Relaxed structures from a DFT study of the aqueous oxidation of the Ge-H bond of GeH(GeH3)2-H (a cluster model of germanium) by H2O2; no further explicit waters, one-step oxidation

They can include metastable forms and fragments. Learned potentials proposed many of the starting structures.

The reactants' complex (3 Ge, 10 H and 2 O atoms, singlet), relaxed in B3LYP-D4 in a continuum of water:
15
pbc="F F F"
Ge 0.383 1.228 -1.724
Ge -1.371 0.603 -0.15
Ge -1.245 -1.743 0.492
H -2.749 0.852 -0.806
O 2.463 -0.454 1.227
O 1.799 0.62 1.911
H 0.013 2.524 -2.477
H 0.605 0.11 -2.763
H 1.719 1.471 -0.99
H -1.294 1.5 1.105
H -1.412 -2.647 -0.747
H 0.117 -2.088 1.137
H -2.342 -2.109 1.514
H 1.741 -1.097 1.088
H 1.573 1.23 1.184

The products' complex (3 Ge, 10 H and 2 O atoms, singlet), relaxed in B3LYP-D4 in a continuum of water:
15
pbc="F F F"
Ge 2.034 -0.656 0.362
Ge -0.383 -0.965 0.404
Ge -1.632 0.803 1.535
H -0.071 0.489 -2.168
O 0.394 1.264 -2.567
O -0.836 -0.909 -1.395
H 2.613 -0.91 1.767
H 2.366 0.788 -0.061
H 2.685 -1.633 -0.637
H -0.796 -2.375 0.89
H -3.15 0.602 1.349
H -1.309 0.796 3.042
H -1.235 2.171 0.946
H 1.117 1.447 -1.948
H -1.798 -0.913 -1.52
